Relaxed structures: Y2Co4Si3P

In Y2Co4Si3P, one Co atom in 16 (next to 4 Si) was replaced by Al or Ni. All runs used one cell of 40 atoms, in which the atoms and the lattice relaxed.

Al substituting for Co (next to 4 Si) in Y2Co4Si3P (P4mm), 1 in 16, spin-polarized, relaxed in PBEsol:
{"group": "Imm2", "cell": {"a": 7.651, "b": 7.654, "c": 19.281}, "sites": [["Al", "2b", 0, 0.5, 0.1255], ["Co", "2a", 0, 0, 0.1232], ["Co", "2a", 0, 0, 0.3791], ["Co", "2a", 0, 0, 0.6256], ["Co", "2a", 0, 0, 0.8787], ["Co", "2b", 0, 0.5, 0.3792], ["Co", "2b", 0, 0.5, 0.6247], ["Co", "2b", 0, 0.5, 0.8781], ["Co", "8e", 0.2465, 0.2537, 0.1244], ["Co", "8e", 0.2494, 0.2498, 0.8788], ["P", "4c", 0.2499, 0, 0.9375], ["P", "4c", 0.2499, 0, 0.4367], ["Si", "4c", 0.2364, 0, 0.5588], ["Si", "4c", 0.2488, 0.5, 0.5651], ["Si", "4d", 0, 0.2353, 0.1915], ["Si", "4d", 0, 0.2496, 0.3165], ["Si", "4d", 0, 0.2498, 0.8156], ["Si", "4d", 0, 0.251, 0.6852], ["Y", "4c", 0.2465, 0.5, 0.7518], ["Y", "4c", 0.2475, 0, 0.753], ["Y", "4d", 0, 0.2478, 0.998], ["Y", "4d", 0, 0.2541, 0.4991]]}

Al substituting for Co (next to 4 Si) in Y2Co4Si3P (P4mm), 1 in 16, spin-polarized, relaxed in r2SCAN (doubtful):
{"group": "Imm2", "cell": {"a": 7.803, "b": 7.804, "c": 19.051}, "sites": [["Al", "2a", 0, 0, 0.1255], ["Co", "2a", 0, 0, 0.3785], ["Co", "2a", 0, 0, 0.6247], ["Co", "2a", 0, 0, 0.8789], ["Co", "2b", 0, 0.5, 0.123], ["Co", "2b", 0, 0.5, 0.379], ["Co", "2b", 0, 0.5, 0.6256], ["Co", "2b", 0, 0.5, 0.8788], ["Co", "8e", 0.2476, 0.2466, 0.1244], ["Co", "8e", 0.2497, 0.2503, 0.3787], ["P", "4c", 0.2496, 0.5, 0.4345], ["P", "4c", 0.2499, 0.5, 0.9351], ["Si", "4c", 0.2354, 0.5, 0.5607], ["Si", "4c", 0.2498, 0, 0.5668], ["Si", "4d", 0, 0.2501, 0.6843], ["Si", "4d", 0, 0.2502, 0.8171], ["Si", "4d", 0, 0.2507, 0.3177], ["Si", "4d", 0, 0.2655, 0.1897], ["Y", "4c", 0.2464, 0, 0.752], ["Y", "4c", 0.2473, 0.5, 0.7535], ["Y", "4d", 0, 0.2452, 0.4993], ["Y", "4d", 0, 0.2531, 0.9981]]}

Ni substituting for Co (next to 4 Si) in Y2Co4Si3P (P4mm), 1 in 16, spin-polarized, relaxed in PBEsol:
{"group": "Imm2", "cell": {"a": 7.633, "b": 7.634, "c": 19.185}, "sites": [["Co", "2a", 0, 0, 0.1255], ["Co", "2a", 0, 0, 0.3713], ["Co", "2a", 0, 0, 0.6253], ["Co", "2a", 0, 0, 0.8713], ["Co", "2b", 0, 0.5, 0.1254], ["Co", "2b", 0, 0.5, 0.3712], ["Co", "2b", 0, 0.5, 0.8712], ["Co", "8e", 0.2495, 0.2505, 0.6254], ["Co", "8e", 0.25, 0.2501, 0.8712], ["Ni", "2b", 0, 0.5, 0.6255], ["P", "4d", 0, 0.2498, 0.3123], ["P", "4d", 0, 0.25, 0.8121], ["Si", "4c", 0.2475, 0, 0.0627], ["Si", "4c", 0.2498, 0.5, 0.0637], ["Si", "4c", 0.2499, 0.5, 0.4345], ["Si", "4c", 0.25, 0, 0.4344], ["Si", "4d", 0, 0.2474, 0.6871], ["Si", "4d", 0, 0.2501, 0.1862], ["Y", "4c", 0.2492, 0, 0.2507], ["Y", "4c", 0.2494, 0.5, 0.2506], ["Y", "4d", 0, 0.2492, 0.4984], ["Y", "4d", 0, 0.2506, 0.9985]]}

Ni substituting for Co (next to 4 Si) in Y2Co4Si3P (P4mm), 1 in 16, spin-polarized, relaxed in r2SCAN (doubtful):
{"group": "Imm2", "cell": {"a": 7.766, "b": 7.767, "c": 19.024}, "sites": [["Co", "2a", 0, 0, 0.1244], ["Co", "2a", 0, 0, 0.3788], ["Co", "2a", 0, 0, 0.6246], ["Co", "2a", 0, 0, 0.8788], ["Co", "2b", 0, 0.5, 0.3788], ["Co", "2b", 0, 0.5, 0.6245], ["Co", "2b", 0, 0.5, 0.8789], ["Co", "8e", 0.2491, 0.251, 0.1245], ["Co", "8e", 0.25, 0.25, 0.3788], ["Ni", "2b", 0, 0.5, 0.1245], ["P", "4c", 0.2499, 0, 0.9354], ["P", "4c", 0.2499, 0.5, 0.9354], ["Si", "4c", 0.2485, 0, 0.564], ["Si", "4c", 0.2488, 0.5, 0.5653], ["Si", "4d", 0, 0.2485, 0.1867], ["Si", "4d", 0, 0.2499, 0.817], ["Si", "4d", 0, 0.2502, 0.317], ["Si", "4d", 0, 0.2513, 0.6855], ["Y", "4c", 0.249, 0, 0.752], ["Y", "4c", 0.2497, 0.5, 0.7518], ["Y", "4d", 0, 0.2489, 0.9993], ["Y", "4d", 0, 0.2506, 0.4995]]}
